Relaxed point defects in GeGaLiSe4 (I-4)

Each is one defect in a periodic cell, named by the atoms that it adds and removes. Nearby atoms may have rearranged, and its site needn't be the most stable one. Unless it was free, the lattice is the bulk crystal's, which may come from another functional.

Ga in place of one Se atom (Ga9Ge8Li8Se31, charge +4, atomic moments summing to 0.7 μB), loosely relaxed in r2SCAN+rVV10:
56
Lattice="-11.7546 0 0 0 -11.7546 0 -5.8773 -5.8773 10.0445" pbc="T T T"
Ge -5.804 -0.077 0.112
Ge -0.139 -5.951 0.221
Se -4.458 -10.188 1.096
Se -7.276 -7.351 1.066
Se -4.415 -4.299 1.109
Se -10.448 -4.431 1.236
Se -1.679 -1.793 1.189
Se -1.499 -7.538 1.323
Se -7.222 -1.505 1.282
Li -8.986 -11.808 2.372
Li -2.847 -11.71 2.43
Ga -5.927 -8.965 2.507
Li -8.823 -5.814 2.506
Li -3.03 -5.851 2.605
Ga -11.889 -2.991 2.568
Ga -5.759 -2.929 2.572
Ga -12.043 -8.4 3.149
Se -7.43 -10.305 3.741
Se -10.435 -13.287 3.817
Se -4.642 -7.44 3.831
Se -7.247 -4.337 3.812
Se -4.346 -13.282 3.957
Se -10.165 -7.363 3.982
Se -13.223 -10.236 4.052
Se -13.175 -4.414 4.063
Ge -8.8 -2.902 4.899
Ge -3.161 -8.842 5.03
Ge -3.034 -3.083 5.13
Ge -8.697 -8.871 5.186
Se -10.168 -4.511 5.977
Se -7.408 -13.204 6.122
Se -4.56 -10.387 6.146
Se -10.208 -10.387 6.183
Se -13.507 -7.366 6.196
Se -4.534 -4.561 6.2
Se -13.463 -13.388 6.71
Se -7.315 -7.461 6.701
Li -11.363 -14.714 7.422
Li -11.804 -8.84 7.425
Li -6.118 -14.868 7.509
Ga -8.791 -11.801 7.482
Ga -8.864 -5.732 7.53
Ga -14.795 -11.515 7.551
Ga -14.933 -5.981 7.55
Li -5.442 -8.963 7.994
Se -13.113 -16.375 8.618
Se -16.288 -13.152 8.771
Se -10.337 -7.231 8.752
Se -10.193 -13.125 8.929
Se -7.315 -10.486 8.873
Se -13.344 -10.229 8.946
Se -7.464 -16.278 9.086
Ga -14.09 -14.218 9.075
Ge -6.544 -6.709 9.297
Se -15.934 -7.092 9.418
Ge -11.686 -11.616 9.947

Ga in place of one Li atom (Ga9Ge8Li7Se32, charge +1, atomic moments summing to 0.7 μB), relaxed in r2SCAN+rVV10:
56
Lattice="-11.7546 0 0 0 -11.7546 0 -5.8773 -5.8773 10.0445" pbc="T T T"
Ge -5.873 -11.738 0.031
Ge -0.03 -5.892 0.003
Ge -5.884 -5.888 0.062
Se -10.356 -10.239 1.142
Se -7.263 -1.526 1.15
Se -1.413 -1.508 1.129
Se -4.427 -10.255 1.152
Se -7.261 -7.411 1.211
Se -1.444 -7.403 1.151
Se -10.374 -4.38 1.154
Se -4.48 -4.345 1.165
Li -8.807 -11.751 2.473
Li -2.92 -11.785 2.535
Ga -11.762 -8.811 2.47
Ga -5.827 -8.841 2.526
Li -8.808 -5.857 2.514
Li -2.924 -5.864 2.512
Ga -11.766 -2.927 2.481
Ga -5.866 -2.924 2.539
Se -10.343 -13.266 3.816
Se -7.295 -10.227 3.841
Se -10.352 -7.391 3.816
Se -4.448 -13.293 3.897
Se -13.131 -10.249 3.85
Se -4.398 -7.435 3.881
Se -13.164 -4.335 3.85
Se -7.311 -4.308 3.871
Ge -8.802 -8.764 4.95
Ge -8.847 -14.656 5.003
Ge -14.664 -8.885 5.006
Ge -14.673 -2.951 5.027
Se -7.403 -7.293 6.15
Se -10.243 -4.439 6.148
Se -13.282 -13.186 6.2
Se -7.466 -13.132 6.175
Se -10.241 -10.272 6.171
Se -4.336 -10.342 6.19
Se -13.243 -7.333 6.204
Se -4.303 -4.498 6.172
Li -5.879 -14.695 7.447
Li -11.742 -14.696 7.543
Ga -14.759 -11.839 7.522
Li -5.875 -8.81 7.511
Ga -8.77 -5.805 7.452
Ga -8.838 -11.734 7.565
Ga -14.689 -5.879 7.583
Ga -11.772 -8.863 7.707
Se -7.36 -16.201 8.839
Se -13.244 -16.229 8.891
Se -16.172 -13.205 8.887
Se -10.272 -13.13 8.885
Se -7.391 -10.341 8.873
Se -16.11 -7.299 8.89
Se -10.16 -7.219 8.891
Se -13.434 -10.42 9.007
Ge -5.88 -5.869 10.023

Ga in place of one Ge atom (Ga9Ge7Li8Se32, charge -3), relaxed in r2SCAN+rVV10:
56
Lattice="-11.7546 0 0 0 -11.7546 0 -5.8773 -5.8773 10.0445" pbc="T T T"
Ge -5.887 -11.756 0.087
Ge -11.765 -5.875 0.075
Se -10.373 -10.259 1.109
Se -7.225 -7.382 1.095
Se -4.523 -4.391 1.092
Se -1.376 -1.509 1.116
Se -4.457 -10.255 1.239
Se -1.414 -7.392 1.223
Se -10.354 -4.366 1.224
Se -7.317 -1.508 1.231
Li -2.831 -11.767 2.529
Li -8.918 -11.749 2.536
Ga -11.761 -8.925 2.496
Ga -5.809 -8.728 2.537
Li -8.744 -5.854 2.513
Li -2.998 -5.903 2.525
Ga -5.951 -3.033 2.523
Ga -11.746 -2.83 2.511
Se -4.435 -13.36 3.742
Se -10.302 -7.442 3.747
Se -7.32 -10.154 3.764
Se -13.202 -4.312 3.767
Se -10.315 -13.308 3.923
Se -13.187 -10.198 3.911
Se -4.443 -7.389 3.935
Se -7.308 -4.363 3.93
Ge -8.819 -8.79 4.984
Ge -2.951 -2.963 4.983
Ge -8.838 -14.715 5.315
Ge -14.669 -8.797 5.304
Se -7.138 -12.894 6.102
Se -4.626 -10.604 6.096
Se -12.979 -6.999 6.116
Se -10.55 -4.761 6.113
Se -13.364 -13.211 6.22
Se -10.169 -10.296 6.213
Se -7.497 -7.325 6.26
Se -4.281 -4.43 6.253
Li -11.767 -14.801 7.502
Li -5.911 -14.616 7.521
Ga -14.876 -11.798 7.497
Ga -8.646 -11.697 7.486
Li -5.846 -8.889 7.509
Li -11.738 -8.709 7.52
Ga -14.541 -5.878 7.53
Ga -8.985 -5.865 7.54
Se -7.452 -16.217 8.731
Se -10.197 -13.146 8.722
Se -13.297 -10.38 8.74
Se -16.049 -7.299 8.721
Se -13.276 -16.195 9.019
Se -16.12 -13.196 9.017
Se -7.397 -10.304 9.003
Se -10.237 -7.309 9.037
Ge -11.745 -11.766 9.905
Ga -5.874 -5.883 9.901

Ge in place of one Se atom (Ga8Ge9Li8Se31, charge -2), relaxed in r2SCAN+rVV10:
56
Lattice="-11.7546 0 0 0 -11.7546 0 -5.8773 -5.8773 10.0445" pbc="T T T"
Ge -5.872 -5.896 0.006
Ge -11.592 -11.643 0.132
Ge -0.072 -5.904 0.069
Ge -10.026 -10.107 1.047
Se -1.421 -1.557 1.021
Se -4.496 -10.279 1.17
Se -7.283 -7.408 1.165
Se -10.387 -4.382 1.19
Se -4.469 -4.399 1.193
Se -7.287 -1.531 1.16
Se -1.464 -7.323 1.301
Ga -11.627 -8.915 2.365
Ga -11.791 -2.849 2.441
Li -2.841 -11.794 2.459
Li -8.687 -11.732 2.538
Ga -5.89 -8.841 2.521
Ga -5.878 -2.943 2.503
Li -8.839 -5.897 2.552
Li -2.948 -5.838 2.638
Se -10.312 -13.182 3.729
Se -4.431 -13.284 3.824
Se -13.169 -10.198 3.806
Se -7.32 -4.316 3.847
Se -7.274 -10.201 3.941
Se -10.369 -7.387 3.903
Se -4.482 -7.439 3.867
Se -13.146 -4.267 3.876
Ge -14.697 -14.674 5.042
Ge -8.888 -14.655 4.983
Ge -2.951 -8.88 5.005
Ge -8.848 -8.769 5.02
Se -13.315 -7.307 6.126
Se -13.326 -13.162 6.237
Se -7.426 -13.183 6.176
Se -4.383 -10.373 6.215
Se -10.224 -10.331 6.181
Se -7.444 -7.303 6.23
Se -10.249 -4.452 6.177
Se -4.345 -4.437 6.191
Li -11.755 -14.702 7.513
Ga -8.818 -11.757 7.516
Li -11.805 -8.827 7.484
Li -5.897 -8.83 7.521
Ga -14.724 -5.939 7.522
Li -5.934 -14.743 7.589
Ga -14.772 -11.777 7.602
Ga -8.832 -5.841 7.565
Se -13.241 -16.275 8.816
Se -16.157 -7.31 8.802
Se -10.28 -7.319 8.843
Se -7.408 -16.272 8.91
Se -10.246 -13.17 8.868
Se -13.273 -10.37 8.903
Se -7.399 -10.372 8.865
Se -16.162 -13.213 8.974
Ge -11.761 -5.911 10.02

Ge in place of one Se atom (Ga8Ge9Li8Se31, charge -1, atomic moments summing to 0.5 μB), relaxed in r2SCAN+rVV10:
56
Lattice="-11.7546 0 0 0 -11.7546 0 -5.8773 -5.8773 10.0445" pbc="T T T"
Ge -5.891 -5.914 0.029
Ge -0.061 -5.876 0.025
Ge -11.611 -11.657 0.051
Se -1.379 -1.512 1.049
Se -7.294 -1.557 1.12
Se -4.525 -10.253 1.181
Se -7.314 -7.417 1.185
Se -1.444 -7.333 1.232
Se -10.373 -4.37 1.154
Se -4.471 -4.414 1.188
Ge -10.049 -10.284 1.298
Li -2.88 -11.776 2.43
Ga -11.653 -8.838 2.39
Ga -11.778 -2.884 2.441
Ga -5.905 -8.82 2.546
Li -8.853 -5.886 2.549
Ga -5.872 -2.945 2.483
Li -2.942 -5.87 2.617
Li -8.558 -11.868 2.68
Se -10.326 -13.259 3.807
Se -4.431 -13.287 3.801
Se -13.189 -10.194 3.773
Se -13.159 -4.289 3.85
Se -7.323 -4.31 3.848
Se -10.382 -7.353 3.922
Se -4.463 -7.447 3.891
Se -7.271 -10.168 3.988
Ge -8.862 -14.68 5.016
Ge -2.937 -14.675 5.015
Ge -2.935 -8.885 5.01
Ge -8.875 -8.755 5.044
Se -13.295 -7.332 6.14
Se -13.306 -13.168 6.204
Se -7.449 -13.165 6.17
Se -4.355 -10.382 6.202
Se -10.266 -10.315 6.186
Se -7.449 -7.287 6.221
Se -10.241 -4.442 6.187
Se -4.34 -4.442 6.153
Li -11.766 -14.692 7.522
Li -5.914 -14.709 7.508
Ga -8.852 -11.737 7.521
Li -5.902 -8.84 7.473
Ga -14.72 -5.939 7.482
Ga -14.734 -11.795 7.57
Li -11.787 -8.817 7.556
Ga -8.801 -5.816 7.561
Se -13.284 -16.263 8.811
Se -7.403 -10.35 8.845
Se -16.171 -7.31 8.757
Se -7.376 -16.214 8.895
Se -16.174 -13.189 8.922
Se -10.257 -13.165 8.874
Se -13.283 -10.399 8.904
Se -10.26 -7.247 8.863
Ge -11.787 -5.874 10.029

Ge in place of one Li atom (Ga8Ge9Li7Se32, charge +3), relaxed in r2SCAN+rVV10:
56
Lattice="-11.7546 0 0 0 -11.7546 0 -5.8773 -5.8773 10.0445" pbc="T T T"
Ge -11.708 -5.835 0.001
Ge -5.991 -11.786 0.11
Ge -5.747 -5.858 0.121
Se -10.38 -10.241 1.054
Se -1.391 -7.389 1.064
Se -4.492 -10.312 1.176
Se -7.268 -7.321 1.176
Se -10.322 -4.332 1.177
Se -4.415 -4.287 1.222
Se -7.33 -1.599 1.209
Se -1.448 -1.55 1.164
Li -8.871 -11.748 2.444
Ga -11.76 -8.817 2.4
Ga -5.881 -8.82 2.503
Li -2.864 -5.88 2.469
Ga -11.757 -2.931 2.518
Li -2.938 -11.816 2.563
Li -8.806 -5.816 2.565
Ga -5.873 -2.936 2.608
Se -13.098 -10.27 3.804
Se -7.372 -10.207 3.837
Se -10.405 -7.369 3.793
Se -4.381 -7.434 3.83
Se -4.451 -13.306 3.95
Se -10.345 -13.249 3.852
Se -13.15 -4.365 3.868
Se -7.299 -4.32 3.947
Ge -2.914 -8.934 4.907
Ge -8.844 -8.705 4.906
Ge -8.845 -14.643 5.028
Ge -14.668 -2.983 5.037
Se -4.339 -10.322 6.139
Se -7.421 -7.311 6.131
Se -10.278 -4.434 6.141
Se -13.242 -13.197 6.16
Se -7.458 -13.091 6.182
Se -10.31 -10.269 6.207
Se -13.212 -7.366 6.208
Se -4.304 -4.543 6.182
Ga -14.702 -11.787 7.397
Ga -8.808 -5.833 7.38
Ge -11.754 -8.817 7.529
Li -5.876 -8.816 7.502
Li -11.746 -14.693 7.565
Li -5.865 -14.698 7.572
Ga -8.769 -11.767 7.668
Ga -14.746 -5.862 7.673
Se -10.303 -7.367 8.848
Se -7.489 -16.29 8.883
Se -13.255 -16.24 8.918
Se -10.235 -13.156 8.928
Se -16.018 -13.089 8.897
Se -13.185 -10.274 8.86
Se -7.373 -10.297 8.91
Se -16.137 -7.338 8.915
Ge -5.935 -5.919 10.038

Ge in place of one Li atom (Ga8Ge9Li7Se32, charge +1), relaxed in r2SCAN+rVV10:
56
Lattice="-11.7546 0 0 0 -11.7546 0 -5.8773 -5.8773 10.0445" pbc="T T T"
Ge -5.789 -11.595 0.021
Ge -5.978 -6.027 0.044
Se -4.542 -4.392 1.002
Se -7.206 -1.483 0.994
Se -10.388 -4.415 1.088
Se -1.385 -1.468 1.078
Se -10.319 -10.203 1.203
Se -1.462 -7.436 1.207
Se -4.436 -10.177 1.311
Se -7.32 -7.485 1.311
Li -8.75 -11.758 2.443
Ga -11.755 -2.929 2.403
Ga -5.873 -2.935 2.399
Li -2.891 -11.787 2.53
Ga -11.761 -8.813 2.537
Li -8.85 -5.856 2.518
Li -2.993 -5.871 2.476
Ga -5.865 -8.814 2.684
Se -10.337 -13.258 3.741
Se -4.452 -13.346 3.795
Se -13.156 -4.359 3.755
Se -7.301 -4.28 3.787
Se -13.126 -10.264 3.898
Se -10.376 -7.366 3.884
Se -7.373 -10.202 3.961
Se -4.368 -7.446 4.004
Ge -8.83 -14.626 4.931
Ge -2.92 -2.997 4.934
Ge -14.645 -8.928 5.11
Ge -8.859 -8.719 5.076
Se -13.335 -13.197 6.104
Se -7.493 -13.09 6.131
Se -4.254 -4.542 6.128
Se -10.186 -4.433 6.075
Se -4.405 -10.379 6.199
Se -7.372 -7.271 6.192
Se -10.32 -10.222 6.302
Se -13.175 -7.408 6.316
Li -5.865 -14.693 7.275
Li -11.745 -14.692 7.376
Ga -8.653 -5.655 7.437
Ga -14.867 -11.968 7.467
Ga -8.897 -11.776 7.581
Li -5.874 -8.818 7.602
Ga -14.608 -5.857 7.583
Ge -11.734 -8.832 8.104
Se -7.255 -16.07 8.831
Se -13.2 -16.138 8.857
Se -16.246 -13.322 8.862
Se -10.319 -13.226 8.861
Se -7.424 -10.407 8.888
Se -16.081 -7.228 8.888
Se -9.973 -6.972 8.949
Se -13.546 -10.642 8.974
Ge -17.586 -17.55 10.029
Ge -5.937 -11.845 10.04

Ge in place of one Ga atom (Ga7Ge9Li8Se32, charge -1), relaxed in r2SCAN+rVV10:
56
Lattice="-11.7546 0 0 0 -11.7546 0 -5.8773 -5.8773 10.0445" pbc="T T T"
Ge -0.109 -5.843 0.033
Se -10.207 -10.492 0.939
Se -4.498 -10.236 1.116
Se -7.316 -7.375 1.121
Se -1.554 -7.32 1.119
Se -10.395 -4.392 1.217
Se -4.5 -4.365 1.166
Se -1.369 -1.583 1.177
Se -7.268 -1.507 1.166
Li -2.917 -11.762 2.439
Li -8.807 -11.776 2.517
Ga -5.902 -8.802 2.457
Ge -11.57 -8.723 2.486
Ga -5.878 -2.93 2.51
Li -8.818 -5.877 2.574
Li -2.957 -5.85 2.558
Ga -11.746 -2.949 2.578
Se -4.421 -13.3 3.826
Se -13.246 -10.224 3.794
Se -7.375 -10.12 3.81
Se -4.487 -7.436 3.835
Se -10.326 -13.269 3.905
Se -13.169 -4.353 3.933
Se -7.301 -4.307 3.871
Se -10.268 -7.073 4.215
Ge -2.994 -8.893 4.971
Ge -2.959 -14.705 5.054
Ge -8.78 -14.641 5.063
Ge -8.797 -8.648 5.051
Se -4.416 -10.405 6.134
Se -10.18 -10.263 6.141
Se -13.348 -7.355 6.112
Se -13.349 -13.18 6.237
Se -7.368 -13.136 6.22
Se -4.374 -4.46 6.212
Se -7.313 -7.267 6.262
Se -10.146 -4.34 6.316
Li -11.79 -14.657 7.546
Ga -8.819 -11.696 7.509
Li -5.905 -8.915 7.463
Li -11.76 -8.804 7.472
Ga -14.729 -5.968 7.498
Li -5.884 -14.71 7.622
Ga -14.764 -11.737 7.555
Ga -8.764 -5.871 7.566
Se -16.085 -7.504 8.745
Se -13.25 -16.3 8.778
Se -10.289 -13.097 8.818
Se -16.173 -13.113 8.942
Se -13.299 -10.316 8.853
Se -7.433 -10.283 8.872
Se -10.229 -7.301 8.857
Se -7.316 -16.325 8.951
Ge -11.791 -11.721 10.021
Ge -17.524 -6.068 9.976
Ge -11.753 -5.897 10.002

Ge in place of one Ga atom (Ga15Ge17Li16Se64, charge +1), relaxed in r2SCAN+rVV10:
112
Lattice="0 -11.7546 -10.0445 -11.7546 0 -10.0445 11.7546 0 -10.0445" pbc="T T T"
Se -1.394 -10.195 -26.278
Ge 2.949 -8.867 -25.087
Se -4.316 -10.338 -23.988
Se 1.524 -10.342 -23.929
Se -1.52 -7.285 -23.929
Li -5.869 -8.826 -22.604
Li -0.001 -8.816 -22.564
Ga 2.926 -5.879 -22.599
Se 4.359 -10.359 -21.254
Se -4.362 -7.271 -21.258
Se -1.521 -10.355 -21.24
Se -7.406 -10.343 -21.244
Se 1.518 -7.276 -21.243
Se -1.51 -4.466 -21.244
Ge -5.887 -11.749 -20.083
Ge -0.001 -5.875 -20.081
Se -10.368 -10.209 -18.927
Se -4.477 -10.244 -18.921
Se 1.401 -10.244 -18.925
Se 7.279 -10.234 -18.935
Se -7.278 -7.398 -18.933
Se -1.403 -7.387 -18.922
Se 4.479 -7.386 -18.917
Se -4.476 -4.367 -18.932
Se 1.406 -4.352 -18.934
Se -1.413 -1.502 -18.905
Li 2.943 -11.751 -17.575
Ga -5.872 -8.809 -17.585
Ga 0 -8.816 -17.581
Ga 5.875 -8.822 -17.584
Li -8.784 -5.872 -17.587
Li -2.947 -5.881 -17.574
Li 2.933 -5.871 -17.576
Ga 0.008 -2.943 -17.578
Ga 5.877 -2.94 -17.57
Li 2.944 -0.034 -17.564
Se -7.313 -10.226 -16.253
Se -1.43 -10.214 -16.237
Se 4.462 -10.217 -16.228
Se -10.36 -7.436 -16.232
Se -4.465 -7.414 -16.224
Se 1.426 -7.417 -16.234
Se 7.313 -7.405 -16.248
Se -7.296 -4.336 -16.231
Se -1.43 -4.334 -16.241
Se 4.446 -4.337 -16.229
Se -4.462 -1.54 -16.229
Se 1.417 -1.541 -16.223
Ge -2.942 -8.817 -15.071
Ge 2.941 -8.815 -15.071
Ge -2.934 -2.93 -15.071
Ge 2.941 -2.935 -15.059
Ge 8.813 -2.942 -15.059
Ge 8.812 -8.762 -15.04
Se -4.352 -10.323 -13.909
Se 1.535 -10.334 -13.916
Se -7.436 -7.29 -13.946
Se -1.535 -7.296 -13.919
Se 4.353 -7.308 -13.913
Se -10.231 -4.468 -13.915
Se 1.541 -4.454 -13.902
Se 7.408 -4.458 -13.905
Se -4.326 -4.44 -13.89
Se -7.431 -1.436 -13.894
Se -1.526 -1.409 -13.918
Se 4.346 -1.418 -13.907
Ga 2.938 -11.742 -12.563
Li -5.888 -8.806 -12.558
Li -0.002 -8.816 -12.586
Ga -2.937 -5.891 -12.564
Ga 2.96 -5.874 -12.576
Li -5.88 -2.938 -12.554
Li 5.875 -2.939 -12.551
Ga -2.925 0.001 -12.555
Ga 8.795 -0.005 -12.574
Ga 8.812 -5.854 -12.542
Li -11.746 -2.931 -12.548
Li -0.013 -2.947 -12.548
Ga 2.943 -0.021 -12.543
Se -1.528 -10.343 -11.228
Se -4.35 -7.288 -11.203
Se 1.527 -7.29 -11.232
Se -7.381 -4.495 -11.221
Se -1.525 -4.502 -11.17
Se 4.354 -4.474 -11.206
Se -10.231 -1.376 -11.173
Se -4.376 -1.382 -11.225
Se 1.506 -1.41 -11.205
Se 7.397 -1.404 -11.208
Ge 0.053 -5.87 -10.069
Ge 11.705 -0.007 -10.066
Ge -5.867 -5.883 -10.039
Ge 5.873 -5.875 -10.05
Ge 0 -0.003 -10.037
Ge 5.88 -0.002 -10.05
Se -1.383 -7.421 -8.883
Se -4.477 -4.353 -8.886
Se 1.415 -4.373 -8.866
Se -7.278 -1.522 -8.883
Se -1.407 -1.524 -8.887
Se 4.476 -1.509 -8.885
Ge 0.001 -8.815 -7.538
Li -2.945 -5.846 -7.524
Ga -0.008 -2.936 -7.535
Ga 5.877 -2.939 -7.546
Li -2.937 -0.007 -7.531
Li 8.783 -0.003 -7.539
Se -1.421 -4.336 -6.183
Se -4.451 -1.54 -6.182
Se 1.426 -1.543 -6.195
Ge 2.931 -2.948 -5.027
Se -1.541 -1.422 -3.86

Ga in place of one Ge atom (Ga17Ge15Li16Se64, charge -1), relaxed in r2SCAN+rVV10:
112
Lattice="0 -11.7546 -10.0445 -11.7546 0 -10.0445 11.7546 0 -10.0445" pbc="T T T"
Se -1.427 -10.206 -26.295
Ge -2.928 -8.819 -25.117
Se -4.334 -10.324 -23.942
Se 1.544 -10.328 -23.945
Se -1.54 -7.301 -23.943
Ga 2.945 -11.75 -22.602
Li 0.001 -8.817 -22.602
Ga -2.933 -5.874 -22.594
Se -7.38 -10.382 -21.285
Se -1.512 -10.359 -21.255
Se -4.368 -7.276 -21.257
Se 1.512 -7.276 -21.259
Se -1.501 -4.473 -21.259
Se 4.356 -10.346 -21.248
Ge -5.878 -5.877 -20.084
Ge 0.001 -5.88 -20.082
Se 7.287 -10.255 -18.92
Se -10.319 -10.213 -18.926
Se -4.475 -10.243 -18.923
Se 1.401 -10.243 -18.924
Se -7.286 -7.395 -18.935
Se -1.41 -7.398 -18.928
Se 4.477 -7.387 -18.922
Se -4.468 -4.359 -18.938
Se 1.376 -4.373 -18.894
Se -1.433 -1.538 -18.926
Li -8.844 -11.716 -17.584
Ga -11.692 -8.84 -17.595
Ga -5.881 -8.815 -17.585
Ga -0.002 -8.813 -17.581
Ga 5.884 -8.822 -17.588
Li -8.831 -5.894 -17.571
Li -2.926 -5.862 -17.572
Li 2.937 -5.873 -17.571
Li 8.817 -5.882 -17.57
Ga -0.061 -2.914 -17.596
Li -2.913 -0.038 -17.583
Se -4.452 -7.408 -16.253
Se -7.305 -4.346 -16.255
Se -7.3 -10.199 -16.223
Se -1.425 -10.209 -16.235
Se 4.455 -10.212 -16.239
Se -10.34 -7.404 -16.189
Se 1.43 -7.423 -16.234
Se 7.298 -7.422 -16.229
Se -1.415 -4.351 -16.193
Se 4.455 -4.332 -16.232
Se -4.457 -1.554 -16.219
Se 1.425 -1.549 -16.249
Ge -8.812 -8.801 -15.055
Ge -2.952 -8.814 -15.075
Ge 2.937 -8.827 -15.059
Ge -2.942 -2.954 -15.057
Ge -8.802 -2.942 -15.073
Ge 2.929 -2.934 -15.073
Se -4.352 -10.339 -13.943
Se 1.549 -10.329 -13.884
Se -7.404 -7.303 -13.882
Se -1.551 -7.299 -13.917
Se 4.336 -7.299 -13.905
Se -10.201 -4.455 -13.911
Se -4.35 -4.451 -13.88
Se 1.542 -4.453 -13.897
Se 7.42 -4.456 -13.902
Se -7.401 -1.415 -13.944
Se -1.543 -1.426 -13.904
Se 4.337 -1.43 -13.901
Li -5.861 -8.831 -12.555
Li 5.873 -8.817 -12.556
Ga -8.811 -5.873 -12.552
Ga -2.94 -5.883 -12.554
Ga 2.934 -5.883 -12.55
Li -5.894 -2.925 -12.554
Li -0.003 -2.94 -12.559
Li 5.881 -2.938 -12.556
Ga -2.942 -0.006 -12.557
Ga -2.912 -11.694 -12.543
Li -0.039 -8.844 -12.546
Li -11.715 -2.917 -12.539
Ga -8.839 -0.063 -12.54
Se -1.542 -10.32 -11.208
Se -4.357 -7.286 -11.201
Se 1.499 -7.284 -11.22
Se -7.396 -4.47 -11.195
Se -1.513 -4.479 -11.213
Se 4.365 -4.477 -11.211
Se -10.213 -1.434 -11.208
Se -4.357 -1.409 -11.206
Se 1.514 -1.399 -11.215
Se 7.381 -1.373 -11.245
Ga 0.001 -11.753 -10.045
Ge -5.875 -5.879 -10.049
Ge 0.001 -5.876 -10.04
Ge -5.874 -0.001 -10.048
Ge 0.002 -0.003 -10.043
Ge 5.877 0 -10.049
Se -4.474 -4.368 -8.88
Se 1.411 -4.357 -8.887
Se -7.284 -1.499 -8.871
Se -1.399 -1.513 -8.876
Se 4.477 -1.511 -8.876
Se -1.374 -7.379 -8.848
Ga -5.88 -2.935 -7.544
Ga 0.007 -2.945 -7.535
Ga 5.883 -2.941 -7.54
Li -2.939 0.001 -7.524
Li 2.939 -0.003 -7.523
Se -1.43 -4.333 -6.191
Se -4.454 -1.544 -6.191
Se 1.425 -1.545 -6.187
Ge -2.934 -2.93 -5.013
Se -1.544 -1.428 -3.841
